Relaxed structures: TcTi on amorphous ZrO2

The learned potential PET-MAD made the oxide and the electrode by melting and quenching. DFT then relaxed the atoms toward forces of 0.1 eV/Å.

A periodic stack of oxide and electrode (O84Tc38Ti38Zr42), relaxed in r2SCAN:
202
Lattice="10.5 0 0 0 10.5 0 0 0 25.1796" pbc="T T T"
Zr 1.873 2.497 0.077
Zr 1.976 7.972 0.202
Zr 9.638 0.162 0.336
O 0.472 9.21 0.487
O 3.176 4.109 0.616
Zr 9.694 5.553 0.685
Zr 7.31 2.84 0.767
O 3.341 9.303 0.941
O 3.308 1.371 1.095
O 0.644 3.844 1.149
O 6.134 6.898 1.137
O 5.968 9.531 1.089
O 0.877 6.51 1.219
O 3.472 6.647 1.342
O 0.716 1.276 1.5
O 8.684 1.539 1.697
O 5.828 4.278 1.726
O 8.572 4.223 1.786
O 8.688 9.514 1.919
O 6.163 1.74 2.049
Zr 2.204 5.119 2.222
O 8.852 6.765 2.188
Zr 4.679 8.165 2.167
Zr 2.359 0.418 2.593
Zr 7.069 0.022 2.686
Zr 10.194 2.684 2.824
Zr 7.11 5.783 2.763
O 3.558 4.078 3.439
Zr 5.389 2.996 3.462
Zr 9.335 8.302 3.504
O 3.213 9.242 3.461
O 0.529 4.46 3.562
O 5.357 6.669 3.652
O 5.719 9.218 3.667
O 3.828 1.375 3.815
O 0.58 9.686 3.817
O 1.392 1.884 3.861
O 2.428 6.461 3.984
O 6.957 4.215 4.076
O 6.298 1.171 4.383
O 8.053 9.527 4.446
O 9.311 1.727 4.475
O 7.883 6.862 4.486
O 0.109 7.378 4.819
Zr 1.956 8.35 4.973
Zr 4.04 5.62 5.126
Zr 4.494 10.351 5.114
Zr 0.409 0.692 5.39
Zr 2.95 2.566 5.437
Zr 0.643 5.525 5.359
Zr 6.395 7.958 5.351
O 4.813 3.61 5.5
O 4.152 8.174 5.681
O 2.361 10.341 5.709
O 2.374 4.482 5.781
Zr 7.729 0.813 5.861
O 9.52 4.611 6.108
Zr 7.503 4.699 6.167
O 5.863 6.096 6.151
O 6.199 9.89 6.31
O 7.127 2.736 6.409
O 9.484 10.388 6.536
O 4.384 1.327 6.552
O 1.279 2.14 6.57
Ti 5.326 2.847 7.427
Ti 3.508 7.905 7.563
Tc 2.612 5.26 7.693
Tc 1.612 9.358 7.789
Ti 9.998 4.582 8.059
Ti 5.525 6.087 8.12
Ti 5.539 0.072 8.184
Tc 7.739 2.108 8.338
Ti 9.477 0.077 8.464
Ti 1.676 2.236 8.527
Tc 0.99 7.019 8.49
Ti 8.287 7.383 8.589
Tc 7.308 4.873 9.08
Tc 5.328 8.469 9.427
Ti 3.873 3.73 9.701
Tc 3.554 1.102 9.857
Tc 1.43 4.601 9.944
Tc 10.115 8.558 9.95
Tc 7.554 10.396 9.974
Ti 3.422 6.511 10.077
Tc 0.719 0.698 10.23
Ti 6.273 2.515 10.151
Ti 9.608 2.722 10.244
Tc 9.605 5.787 10.172
Ti 2.453 9.185 10.156
Tc 7.23 7.516 10.757
Tc 5.445 5.388 11.173
Tc 1.231 6.968 11.346
Ti 5.365 10.462 11.251
Ti 1.923 2.426 11.594
Tc 7.926 4.648 11.623
Tc 4.425 7.926 11.939
Ti 7.731 1.437 12.239
Tc 4.568 2.411 12.172
Tc 0.321 4.56 12.215
Ti 10.253 9.876 12.204
Ti 3.15 4.851 12.378
Ti 9.472 7.107 12.555
Tc 10.085 2.042 12.654
Tc 7.4 9.185 12.73
Ti 2.725 10.468 12.661
Tc 6.837 6.76 13.281
Tc 2.353 8.104 13.284
Ti 6.047 3.969 13.368
Tc 8.911 4.905 13.854
Ti 5.045 9.318 14.009
Tc 3.537 1.593 14.3
Tc 6.285 1.082 14.353
Ti 1.256 6.081 14.427
Ti 4.512 6.581 14.461
Ti 8.674 10.385 14.529
Ti 0.863 1.067 14.621
Tc 1.002 3.55 14.649
Tc 0.456 8.792 14.787
Ti 8.349 2.746 14.87
Tc 3.651 4.32 14.944
Tc 8.965 7.354 15.125
Ti 6.953 5.451 15.566
Tc 6.851 8.816 15.645
Ti 2.825 9.704 15.641
Tc 5.527 2.844 15.999
Tc 9.678 4.968 16.252
Tc 2.905 7.042 16.341
Tc 4.85 0.208 16.562
Ti 2.795 2.08 16.821
Tc 9.22 9.714 16.905
Tc 1.01 0.163 17.015
Ti 7.328 1.077 16.996
Ti 10.154 2.417 17.05
Ti 1.743 4.769 16.954
Ti 4.59 4.948 17.234
Ti 0.543 7.653 17.241
Ti 5.169 8.242 17.303
Tc 7.348 3.769 17.439
Ti 8.184 7.068 17.463
O 2.2 1.26 18.564
O 4.682 9.889 18.684
O 6.682 7.742 18.79
Ti 7.725 9.462 18.764
Zr 9.853 4.916 18.918
O 9.7 6.96 18.935
O 6.994 0.675 18.978
O 10.333 2.676 19.033
O 1.486 4.963 18.966
Zr 2.597 9.728 18.979
O 1.598 7.83 19.051
O 4.526 5.206 19.165
O 8.083 4.068 19.502
Zr 8.435 2.046 19.691
Zr 1.815 3.008 19.714
Zr 2.929 6.315 19.697
Zr 6.047 4.155 19.938
O 3.953 2.541 20.33
Zr 5.147 0.683 20.446
O 8.6 8.815 20.432
O 0.987 9.89 20.386
Zr 0.067 8.077 20.541
O 6.554 2.361 20.837
Zr 6.446 7.712 20.807
O 4.443 7.439 20.897
O 3.388 10.222 21.066
O 0.14 4.023 21.222
O 2.694 4.618 21.25
O 6.803 5.751 21.166
O 6.438 9.812 21.269
O 1.902 7.141 21.448
O 1.519 1.876 21.522
O 9.03 1.204 21.596
O 9.884 6.503 21.837
Zr 3.362 2.801 22.32
O 8.182 3.776 22.262
Zr 8.408 9.834 22.275
Zr 1.521 10.489 22.275
O 4.997 1.377 22.503
Zr 1.149 5.419 22.452
O 10.308 9.235 22.455
O 7.458 7.816 22.652
Zr 9.978 2.779 22.786
Zr 8.282 5.768 22.829
Zr 3.714 7.761 22.789
Zr 6.53 2.763 23.058
O 4.693 3.921 23.35
O 1.632 3.586 23.493
O 2.465 9.134 23.587
O 5.136 9.169 23.72
O 2.872 1.304 23.771
O 9.969 4.832 23.864
O 2.405 6.531 23.894
O 5.174 6.711 23.872
O 0.285 1.19 23.984
O 8.36 2.195 24.241
O 8.126 9.767 24.328
O 6.822 4.371 24.503
Zr 4.466 0.339 24.648
O 8.344 6.671 24.719
Zr 6.749 8.13 24.695
O 5.909 1.719 24.777
Zr 4.891 5.125 25.144

A periodic stack of oxide and electrode (O84Tc38Ti38Zr42), relaxed in r2SCAN:
202
Lattice="10.5 0 0 0 10.5 0 0 0 25.5964" pbc="T T T"
Zr 7.787 2.121 0.147
Zr 4.038 0.5 0.165
O 6.17 0.455 0.555
O 4.292 8.94 0.585
Zr 3.608 3.873 0.744
O 7.349 4.025 0.857
O 0.17 5.539 0.915
O 2.163 0.226 1.074
O 1.756 3.018 1.069
Zr 9.806 7.246 1.079
O 5.772 6.97 1.172
O 7.954 8.791 1.196
O 9.686 3.043 1.26
O 4.419 2.109 1.629
O 1.745 7.714 1.656
O 10.355 0.422 1.798
Zr 3.743 7.425 1.96
O 7.77 1.714 2.231
O 3.749 5.242 2.283
O 8.564 6.082 2.462
Zr 8.478 10.195 2.483
Zr 0.738 2.307 2.622
Zr 1.321 9.469 2.601
Zr 8.309 4.036 2.687
O 9.862 8.398 2.927
O 3.384 9.286 2.873
Zr 5.785 1.546 3.112
O 6.358 3.587 3.461
O 6.673 10.192 3.46
O 9.945 3.312 3.81
O 1.355 0.785 3.904
O 2.34 3.391 3.921
O 3.685 7.109 4.097
O 4.182 0.87 4.284
Zr 9.005 6.949 4.328
O 9.098 10.451 4.448
Zr 3.722 5.075 4.459
O 1.419 8.777 4.722
O 8.222 5.016 4.781
Zr 3.603 9.285 4.825
O 0.137 5.983 4.949
O 6.602 1.701 5.148
Zr 2.827 1.989 5.3
O 5.517 5.626 5.445
O 5.49 9.206 5.517
Zr 7.225 10.368 5.539
Zr 6.638 3.786 5.56
O 7.768 7.945 5.622
Zr 0.281 10.399 5.679
O 4.403 3.284 5.806
Zr 10.02 4.065 5.785
O 2.527 0.056 6.088
O 0.618 2.114 6.075
O 2.447 5.327 6.083
Zr 1.372 7.194 6.165
O 8.423 3.118 6.411
Zr 5.782 7.448 6.476
O 3.44 8.019 6.714
O 8.899 10.267 6.883
Ti 8.948 8.261 7.338
O 6.271 3.964 7.644
Ti 3.391 10.23 7.792
Ti 4.71 2.844 7.915
Ti 2.209 4.601 7.902
Ti 0.437 2.065 7.998
Tc 8.085 2.896 8.505
Ti 8.267 0.262 8.662
Ti 3.312 7.44 8.719
Tc 5.589 0.519 8.811
Tc 8.536 6.28 8.773
Tc 0.515 7.034 8.751
Tc 6.181 8.433 8.874
Tc 0.091 4.451 9.011
Ti 5.944 5.366 8.987
Tc 2.601 1.627 9.193
Ti 0.779 9.722 9.284
Tc 3.85 4.299 9.862
Tc 8.903 8.852 9.997
Tc 3.658 9.558 10.175
Ti 9.93 1.78 10.443
Tc 6.85 2.176 10.42
Ti 8.408 4.408 10.467
Ti 1.966 5.711 10.658
Tc 6.99 6.891 10.931
Tc 4.398 7.026 10.948
Ti 4.349 1.447 10.981
Ti 9.799 6.814 11.032
Ti 6.211 9.538 11.028
Ti 1.966 3.026 11.201
Ti 1.787 8.254 11.412
Tc 5.839 4.426 11.547
Tc 1.797 0.439 11.642
Tc 8.395 0.491 11.822
Tc 10.444 4.411 12.138
Tc 10.245 9.543 12.322
Tc 3.599 4.508 12.745
Tc 7.866 2.88 12.794
Tc 8.036 5.612 12.788
Ti 8.07 8.369 12.894
Ti 3.93 9.466 12.905
Ti 0.014 2.01 13.033
Ti 5.202 2.581 13.29
Ti 5.308 6.764 13.316
Tc 2.461 6.88 13.308
Tc 6.493 0.472 13.429
Ti 2.598 1.577 13.847
Ti 10.366 6.852 13.769
Ti 1.402 4.342 14.336
Tc 6.163 4.646 14.492
Ti 9.061 3.946 14.595
Ti 1.15 9.621 14.579
Ti 8.996 0.957 14.689
Ti 6.145 8.887 14.846
Tc 3.552 5.591 15.21
Tc 3.5 8.555 15.218
Tc 9.117 8.959 15.161
Tc 4.783 0.562 15.338
Ti 7.915 6.61 15.257
Tc 3.829 2.976 15.468
Tc 0.718 2.159 15.7
Ti 6.749 2.523 15.692
Tc 1.169 6.95 15.831
Tc 5.661 6.842 16.311
Tc 7.391 0.133 16.406
Tc 10.299 4.969 16.501
Ti 2.775 0.469 16.889
Tc 7.639 4.832 16.959
Tc 9.121 2.703 17.062
Ti 5.149 4.455 17.198
Ti 3.342 6.989 17.248
Ti 1.875 3.903 17.268
Ti 9.688 7.713 17.308
Ti 10.383 0.188 17.363
Ti 5.03 9.409 17.425
Tc 7.313 8.466 17.51
Tc 1.493 8.981 17.604
O 3.832 10.337 18.673
O 2.92 6.23 18.944
O 4.866 4.042 19.035
O 8.389 2.718 19.069
O 9.712 7.188 19.147
Zr 7.778 0.628 19.238
O 1.615 4.032 19.22
O 9.947 0.566 19.327
Zr 0.895 6.108 19.497
O 7.44 9.087 19.459
O 6.089 1.665 19.844
O 1.59 8.564 19.76
Zr 6.751 3.837 19.873
Zr 3.621 8.086 19.933
Zr 10.242 3.05 19.953
Zr 4.24 0.973 20.353
Zr 3.476 4.545 20.541
Zr 8.242 7.5 20.528
O 2.973 2.425 20.649
O 10.083 4.921 20.625
O 4.597 6.462 20.727
O 7.364 5.611 20.788
Zr 0.499 10.122 20.866
O 1.994 5.904 21.233
O 4.62 9.511 21.227
O 9.664 8.76 21.358
O 0.368 1.818 21.504
O 8.563 3.115 21.545
O 5.381 4.097 21.549
O 2.38 0.047 21.613
O 7.966 0.51 21.599
O 6.658 8.142 21.753
O 4.721 1.419 22.337
Zr 5.828 6.409 22.365
O 8.821 6.834 22.47
Zr 6.372 10.072 22.489
O 3.079 3.978 22.633
Zr 8.917 4.833 22.616
Zr 2.468 1.925 22.803
Zr 9.153 1.599 22.938
Zr 3.21 9.026 22.981
O 3.897 7.073 23.129
O 10.401 10.34 23.09
O 1.446 7.941 23.237
Zr 2.14 5.949 23.287
Zr 5.369 3.18 23.392
O 6.946 4.89 23.431
O 0.258 5.152 23.505
Zr 9.521 8.424 23.529
O 6.922 1.938 23.83
O 7.725 9.369 23.894
O 5.005 9.803 23.989
O 0.92 2.157 24.14
O 2.516 0.069 24.182
O 9.065 3.396 24.205
O 6.133 7.242 24.231
O 3.813 2.275 24.596
O 9.174 0.935 25.022
O 5.095 4.469 25.059
O 2.372 4.948 25.078
O 8.608 6.738 25.119
Zr 0.641 0.275 25.209
Zr 0.379 4.002 25.316
O 10.444 8.836 25.379
Zr 6.77 5.747 25.474
Zr 6.283 8.807 25.575

A periodic stack of oxide and electrode (O84Tc38Ti38Zr42), relaxed in r2SCAN:
202
Lattice="10.5 0 0 0 10.5 0 0 0 25.5677" pbc="T T T"
Zr 6.3 6.653 0.025
Zr 3.358 9.086 0.017
O 4.126 3.462 0.081
Zr 8.24 9.588 0.112
O 4.407 0.237 0.21
Zr 8.057 2.77 0.203
Zr 2.021 5.987 0.157
O 0.842 1.22 0.516
O 4.353 7 0.712
Zr 2.261 2.73 0.796
O 6.149 2.033 0.854
O 6.585 4.806 0.942
O 8.594 0.918 0.978
O 7.9 7.085 1.265
O 2.113 7.849 1.294
O 6.541 9.411 1.344
O 2.514 4.628 1.757
Zr 5.185 3.75 1.89
O 0.271 6.145 1.867
O 9.418 9.267 1.97
O 8.742 3.201 2.091
Zr 8.892 5.367 2.115
Zr 10.175 0.866 2.247
O 3.739 1.921 2.185
Zr 5.492 0.522 2.286
O 3.931 9.455 2.474
O 1.223 2.383 2.696
Zr 3.859 7.478 2.679
Zr 0.452 7.971 2.926
Zr 7.478 8.449 2.977
O 1.165 10.084 3.002
O 5.787 7.196 3.142
O 6.163 2.495 3.266
O 7.493 4.907 3.648
O 9.076 7.253 3.599
O 6.9 10.331 3.628
Zr 2.551 0.978 3.709
Zr 1.519 4.484 3.699
O 4.72 4.639 3.658
O 2.279 6.709 3.709
O 10.075 4.385 3.83
O 9.474 1.374 4.082
Zr 8.258 3.051 4.204
O 4.476 0.728 4.467
O 2.765 3.002 4.613
Zr 4.89 2.892 4.942
Zr 6.273 6.067 4.947
O 0.52 8.01 5.028
O 7.041 8.231 5.098
O 1.643 0.791 5.551
O 6.792 1.86 5.579
O 1.678 5.021 5.739
Zr 6.46 10.238 5.722
O 4.354 6.657 5.831
Zr 2.318 7.095 5.937
Zr 9.127 7.789 5.882
O 8.062 6.045 5.96
O 5.8 4.308 6.094
O 8.715 9.951 6.139
Zr 10.177 1.036 6.183
O 9.065 2.917 6.213
Ti 2.203 3.333 6.687
O 3.875 2.24 6.781
O 2.474 8.791 7.024
O 4.841 9.868 7.041
Zr 2.944 0.342 7.199
Ti 7.321 2.533 7.419
Ti 4.832 5.482 7.432
Ti 9.976 3.606 7.878
Tc 7.489 6.209 7.905
Tc 1.712 5.391 7.975
Ti 8.412 9.875 8.173
Tc 6.006 0.482 8.466
Ti 1.09 8.776 8.519
Tc 4.13 3.466 8.571
Tc 9.702 7.305 8.703
Ti 4.423 8.568 8.669
Tc 0.639 1.036 8.756
Tc 7.972 4.255 9.177
Tc 6.953 8.052 9.306
Tc 8.755 1.389 9.395
Tc 1.849 3.131 9.745
Tc 0.284 5.153 9.893
Ti 3.129 5.867 9.968
Ti 3.658 1.2 10.079
Ti 5.82 5.736 10.104
Ti 6.433 2.623 10.228
Tc 2.443 9.37 10.442
Ti 6.316 10.208 10.6
Ti 8.558 6.266 10.835
Ti 9.054 9.248 10.79
Ti 0.595 0.705 11.138
Ti 9.468 3.243 11.11
Ti 0.748 7.304 11.269
Tc 4.844 7.877 11.25
Tc 4.226 3.633 11.354
Tc 7.151 4.392 12.142
Tc 8.015 1.371 12.174
Tc 2.722 1.596 12.317
Ti 1.841 4.591 12.256
Tc 7.007 7.536 12.263
Tc 5.351 1.593 12.465
Tc 2.858 7.212 12.631
Ti 3.687 9.738 12.623
Tc 9.947 5.262 12.828
Ti 4.862 5.488 12.82
Tc 1.006 9.231 12.988
Tc 0.445 2.376 13.101
Ti 9.272 7.979 13.293
Ti 6.679 9.983 13.33
Ti 9.422 0.262 13.865
Ti 8.78 3.139 14.081
Ti 6.094 3.254 14.121
Ti 3.434 3.296 14.326
Ti 7.548 5.829 14.444
Ti 0.741 6.678 14.451
Ti 5.154 7.789 14.476
Ti 1.723 0.638 14.709
Ti 4.436 0.611 14.867
Tc 2.974 5.847 14.999
Tc 2.832 8.536 15.003
Ti 0.991 3.798 15.072
Tc 7.774 8.716 15.17
Tc 7.17 1.24 15.379
Tc 9.555 4.93 15.845
Tc 5.271 5.047 15.811
Ti 0.201 9.18 15.767
Tc 10.024 1.633 15.97
Tc 9.352 7.313 16.347
Tc 4.979 2.362 16.455
Tc 5.554 9.587 16.466
Tc 2.334 2.017 16.62
Ti 7.505 3.87 16.669
Tc 8.472 10.495 16.889
Ti 6.637 7.086 17.044
Ti 2.922 4.338 17.137
Tc 4.223 7.121 17.052
Tc 2.946 9.634 17.218
Ti 1.717 7.315 17.451
Tc 0.792 0.269 17.639
Ti 3.65 0.762 18.526
Zr 6.481 1.708 18.573
O 7.723 3.402 18.617
O 8.033 0.406 18.807
O 5.655 6.834 18.8
O 2.781 4.825 19.084
Zr 4.846 5.039 19.403
O 1.353 7.208 19.378
Zr 5.45 8.805 19.463
O 5.008 3.011 19.593
O 0.387 10.495 19.63
O 5.353 0.4 19.838
O 7.64 8.463 19.782
O 0.215 3.423 19.928
Zr 1.067 5.275 20.192
O 9.484 5.644 20.192
Zr 8.962 10.055 20.339
O 2.835 0.577 20.43
Zr 8.668 3.707 20.367
Zr 1.844 9.02 20.377
O 6.97 5.22 20.723
O 3.83 8.388 20.658
Zr 1.027 1.708 20.871
O 9.272 1.641 21.1
Zr 8.157 6.979 21.064
Zr 4.452 1.806 21.209
O 2.702 2.961 21.235
O 9.907 8.366 21.161
O 6.747 2.523 21.389
O 4.418 5.417 21.421
O 6.085 7.862 21.789
O 7.717 10.206 21.979
O 1.961 7.753 22.138
O 1.059 5.034 22.206
O 0.858 10.339 22.159
Zr 3.941 7.124 22.409
O 8.556 4.061 22.489
Zr 6.244 4.367 22.5
O 4.963 0.591 22.828
Zr 7.983 1.615 22.795
O 0.831 2.451 22.774
O 4.545 3.193 22.91
O 9.127 6.752 22.913
Zr 0.224 8.262 23.145
Zr 6.173 9.391 23.143
Zr 2.513 3.778 23.164
Zr 9.951 5.026 23.737
O 6.083 5.82 23.807
O 3.091 5.787 23.944
O 4.437 8.425 23.941
Zr 0.756 0.839 24.055
O 6.784 2.941 24.05
O 9.334 2.009 24.274
O 9.758 9.682 24.295
O 7.066 0.381 24.393
O 2.693 1.9 24.371
O 7.154 8.244 24.521
O 1.832 9.485 24.487
Zr 4.991 1.828 24.604
O 0.529 6.729 24.557
O 1.261 4.146 24.96
O 9.011 4.673 25.484

A periodic stack of oxide and electrode (O84Tc38Ti38Zr42), relaxed in r2SCAN:
202
Lattice="10.5 0 0 0 10.5 0 0 0 25.4243" pbc="T T T"
O 4.477 2.685 0.177
O 2.593 0.588 0.326
Zr 3.752 7.573 0.374
Zr 9.82 4.418 0.493
Zr 8.785 9.367 0.467
O 8.538 2.696 0.599
O 1.132 3.088 0.666
O 4.941 9.28 0.653
Zr 6.594 6.034 0.799
Zr 6.47 2.612 1.064
O 0.071 0.346 1.197
O 2.185 8.388 1.334
O 0.62 5.543 1.532
O 7.259 8.064 1.47
O 9.955 8.148 1.629
O 7.918 0.124 1.71
O 5.445 1.004 1.716
O 4.878 6.566 1.722
O 3.068 4.535 1.75
O 8.32 5.564 1.868
O 6.004 4.359 2.084
Zr 1.918 10.32 2.205
Zr 9.379 1.569 2.486
Zr 6.059 9.728 2.553
O 9.847 3.528 2.687
Zr 1.186 7.055 2.722
Zr 1.516 3.597 2.757
Zr 8.588 7.46 3.006
O 7.444 2.343 3.095
O 1.169 1.539 3.309
O 3.709 10.36 3.297
Zr 4.149 5.229 3.382
Zr 7.57 4.357 3.505
O 3.056 7.082 3.531
O 3.493 3.093 3.724
O 1.428 9.165 3.821
O 7.796 9.055 3.868
O 1.504 5.101 4.04
O 5.31 8.343 3.995
O 10.287 7.302 4.145
O 9.354 1.113 4.436
O 8.002 6.13 4.417
O 6.028 0.348 4.469
O 5.822 4.876 4.481
Zr 3.344 8.743 4.705
Zr 4.145 1.53 4.801
Zr 7.554 1.632 5.354
O 8.151 3.678 5.432
O 3.633 5.451 5.482
Zr 6.611 8.86 5.546
Zr 0.667 1.105 5.552
O 2.69 0.306 5.69
O 5.696 2.548 5.69
O 0.606 3.065 5.978
Zr 0.053 8.135 6.038
Zr 1.829 4.712 6.167
Zr 8.543 5.507 6.304
O 8.422 7.792 6.344
O 10.076 10.06 6.317
O 3.244 3.05 6.366
Zr 5.105 4.41 6.441
O 0.03 5.949 6.408
O 2.096 8.085 6.395
O 4.655 9.076 6.429
O 7.224 10.467 6.801
O 6.622 5.834 7.079
Tc 5.888 1.653 7.646
Ti 3.368 10.223 7.6
Tc 5.276 7.472 7.665
Ti 9.002 0.194 7.871
Tc 0.223 2.666 8.06
Ti 3.035 2.707 8.24
Ti 2.123 7.496 8.3
Ti 8.246 7.96 8.285
Ti 8.241 2.961 8.484
Tc 10.439 6.296 8.495
Ti 6.154 9.705 8.531
Tc 3.867 5.211 8.848
Tc 1.296 0.699 8.986
Ti 7.045 5.476 8.985
Tc 1.494 4.685 9.294
Tc 5.526 3.476 9.422
Tc 4.195 0.966 9.646
Ti 0.026 8.903 9.603
Ti 4.281 7.497 9.766
Tc 6.924 1.253 10.06
Tc 9.686 4.12 10.315
Tc 6.603 7.655 10.384
Ti 9.55 1.385 10.456
Ti 2.714 9.528 10.58
Tc 8.87 6.6 10.652
Tc 8.332 9.613 10.678
Ti 1.842 2.126 11.095
Ti 3.341 4.78 11.181
Tc 1.705 7.201 11.228
Tc 5.507 9.824 11.204
Tc 7.604 3.256 11.371
Ti 5.923 5.347 11.528
Ti 4.79 2.405 11.787
Tc 0.727 10.203 11.787
Ti 0.717 4.984 12.123
Tc 4.392 7.774 12.325
Ti 10.036 7.903 12.372
Tc 3.568 0.332 12.663
Ti 6.8 0.7 12.734
Tc 10.075 2.706 12.82
Ti 8.442 5.258 12.913
Tc 7.4 8.138 12.851
Tc 9.211 0.361 13.09
Tc 3.307 5.753 13.428
Tc 2.525 3.34 13.469
Tc 5.434 3.989 13.608
Ti 2.246 8.625 13.565
Ti 1.413 1.004 13.925
Ti 5.13 9.264 14.14
Ti 5.876 6.342 14.244
Ti 7.695 2.882 14.357
Tc 0.865 6.554 14.358
Ti 4.586 1.669 14.729
Tc 10.478 9.335 14.724
Ti 8.742 7.308 14.816
Ti 10.251 4.411 14.946
Tc 7.63 10.246 15.021
Tc 3.617 7.388 15.492
Ti 9.671 1.533 15.57
Tc 3.008 10.403 15.604
Tc 7.603 5.061 15.759
Tc 6.558 8 15.928
Tc 3.636 4.379 15.959
Ti 1.852 2.614 16.096
Tc 5.92 3.544 16.783
Ti 1.636 8.484 16.786
Tc 0.798 0.488 16.933
Ti 7.176 1.26 16.925
Tc 8.964 3.461 16.92
Ti 1.736 5.49 16.897
Tc 9.974 7.024 16.921
Ti 4.929 9.536 16.866
Ti 8.923 9.507 16.921
Ti 4.918 6.226 17.167
Ti 4.211 2.038 17.487
Ti 7.794 6.681 17.872
O 7.964 0.028 18.283
O 1.574 4.987 18.809
O 1.778 8.475 18.805
O 5.006 9.807 18.787
O 0.246 0.224 18.982
O 9.079 3.16 19.1
O 4.426 6.528 19.152
O 3.553 2.462 19.299
Zr 10.063 5.07 19.348
Zr 6.911 3.466 19.37
Zr 3.555 4.506 19.41
O 7.294 7.928 19.354
Zr 10.331 8.392 19.396
Zr 2.022 1.135 19.523
O 7.797 5.41 19.482
Zr 3.618 8.424 19.62
Zr 9.28 1.32 20.039
Zr 6.767 9.838 19.986
O 7.145 1.511 20.078
O 5.496 4.499 20.491
Zr 6.247 6.497 20.479
O 10.181 6.788 20.52
O 9.046 9.685 20.548
O 0.779 2.214 20.64
O 2.97 10.27 20.647
O 5.32 8.486 20.968
O 2.586 4.619 21.277
O 9.856 4.459 21.432
O 2.598 7.785 21.426
O 7.017 9.784 22.049
O 9.057 1.289 22.075
Zr 1.016 3.598 22.229
O 4.972 6.47 22.185
O 7.445 6.471 22.207
O 7.248 3.478 22.523
Zr 2.777 9.547 22.545
Zr 9.578 6.196 22.65
Zr 8.954 9.719 22.688
Zr 2.979 6.153 22.805
O 10.066 8.101 22.899
Zr 5.842 8.403 23.116
Zr 6.049 4.917 23.195
O 1.027 5.443 23.178
O 1.21 10.469 23.246
O 4.574 10.233 23.329
O 4.133 4.433 23.469
Zr 8.184 2.248 23.713
O 2.122 2.594 23.702
O 3.567 8.056 23.765
O 10.111 3.016 23.978
O 7.678 8.823 24.221
O 9.328 0.351 24.434
O 9.043 5.649 24.552
O 5.78 6.836 24.566
Zr 0.796 1.304 24.75
O 6.553 1.429 24.684
O 2.875 5.958 24.941
O 6.64 4.328 25.048
Zr 4.624 0.636 25.207
Zr 2.995 3.892 25.181
